Relaxed structures: P63/mmc Hf(10-10) on Pnma TiSi(210)

3 cells of Hf(10-10) on 1 of TiSi(210), with [0001] along [001]; the film is strained by +2.0% and −0.7% in the plane and −0.4% along its normal. The learned potential PET-MAD placed the film on the substrate, for up to three pairs of terminations. DFT then relaxed up to 6 Å on each side of the interface, with the rest of the substrate held and the rest of the film rigid, and the same atoms of each slab alone.

The interface (Hf30Si20Ti20), relaxed in r2SCAN+rVV10:
70
Lattice="4.9881 0 0 0 9.7399 0 0 0 38.4" pbc="T T F"
Si 0.737 1.668 7.158
Si 1.755 6.538 7.158
Ti 1.88 4.033 7.598
Ti 0.613 8.901 7.596
Si 4.323 3.433 7.871
Si 3.159 8.303 7.87
Ti 3.141 1.139 8.015
Ti 4.34 6.01 8.017
Si 0.66 4.338 9.741
Si 1.832 9.208 9.739
Ti 0.654 1.777 9.827
Ti 1.839 6.647 9.827
Ti 3.108 3.752 10.337
Ti 4.372 8.623 10.338
Si 3.243 1.203 10.517
Si 4.238 6.073 10.518
Si 1.772 2.121 12.132
Si 0.722 6.991 12.132
Ti 0.639 4.425 12.278
Ti 1.855 9.295 12.278
Ti 4.349 1.549 12.77
Ti 3.133 6.419 12.77
Si 3.213 3.861 12.908
Si 4.259 8.714 12.939
Si 0.745 9.66 14.523
Si 1.757 4.806 14.552
Ti 1.874 2.241 14.664
Ti 0.629 7.12 14.756
Ti 4.335 4.228 15.194
Si 4.275 1.642 15.31
Si 3.158 6.534 15.341
Ti 3.133 9.085 15.303
Si 0.755 2.589 16.897
Ti 0.677 0.045 16.974
Ti 1.936 4.828 17.092
Si 1.757 7.418 17.348
Ti 4.326 6.828 17.482
Ti 3.157 1.979 17.582
Si 4.399 4.285 17.859
Si 3.281 9.148 18.08
Hf 0.778 2.526 19.529
Hf 0.726 8.923 19.617
Hf 0.825 5.787 19.665
Hf 3.246 4.102 20.288
Hf 3.262 7.378 20.338
Hf 3.224 0.888 20.432
Hf 0.776 4.091 22.25
Hf 0.755 0.884 22.268
Hf 0.776 7.39 22.271
Hf 3.252 2.504 23.126
Hf 3.263 5.742 23.082
Hf 3.267 8.997 23.112
Hf 0.762 2.49 24.987
Hf 0.762 5.737 24.987
Hf 0.762 8.984 24.987
Hf 3.256 0.868 25.871
Hf 3.256 4.114 25.871
Hf 3.256 7.361 25.871
Hf 0.757 0.866 27.719
Hf 0.757 4.113 27.719
Hf 0.757 7.36 27.719
Hf 3.254 2.489 28.623
Hf 3.254 5.736 28.623
Hf 3.254 8.982 28.623
Hf 0.762 2.486 30.417
Hf 0.762 5.732 30.417
Hf 0.762 8.979 30.417
Hf 3.256 0.862 31.278
Hf 3.256 4.109 31.278
Hf 3.256 7.356 31.278

The strained slab of P63/mmc Hf(10-10) alone (Hf30), relaxed in r2SCAN+rVV10:
30
Lattice="4.9881 0 0 0 9.7399 0 0 0 25.6" pbc="T T F"
Hf 0.763 2.445 6.957
Hf 0.763 5.691 6.956
Hf 0.763 8.939 6.956
Hf 3.257 0.821 7.797
Hf 3.257 4.068 7.797
Hf 3.257 7.315 7.798
Hf 0.762 0.82 9.614
Hf 0.762 4.067 9.614
Hf 0.762 7.314 9.613
Hf 3.256 2.444 10.49
Hf 3.256 5.691 10.491
Hf 3.256 8.937 10.491
Hf 0.763 2.443 12.364
Hf 0.763 5.69 12.364
Hf 0.763 8.936 12.364
Hf 3.256 0.82 13.248
Hf 3.256 4.067 13.248
Hf 3.256 7.313 13.248
Hf 0.758 0.819 15.096
Hf 0.758 4.066 15.096
Hf 0.758 7.312 15.096
Hf 3.255 2.442 16
Hf 3.255 5.688 16
Hf 3.255 8.935 16
Hf 0.763 2.438 17.794
Hf 0.763 5.685 17.794
Hf 0.763 8.932 17.794
Hf 3.257 0.815 18.656
Hf 3.257 4.061 18.656
Hf 3.257 7.308 18.656
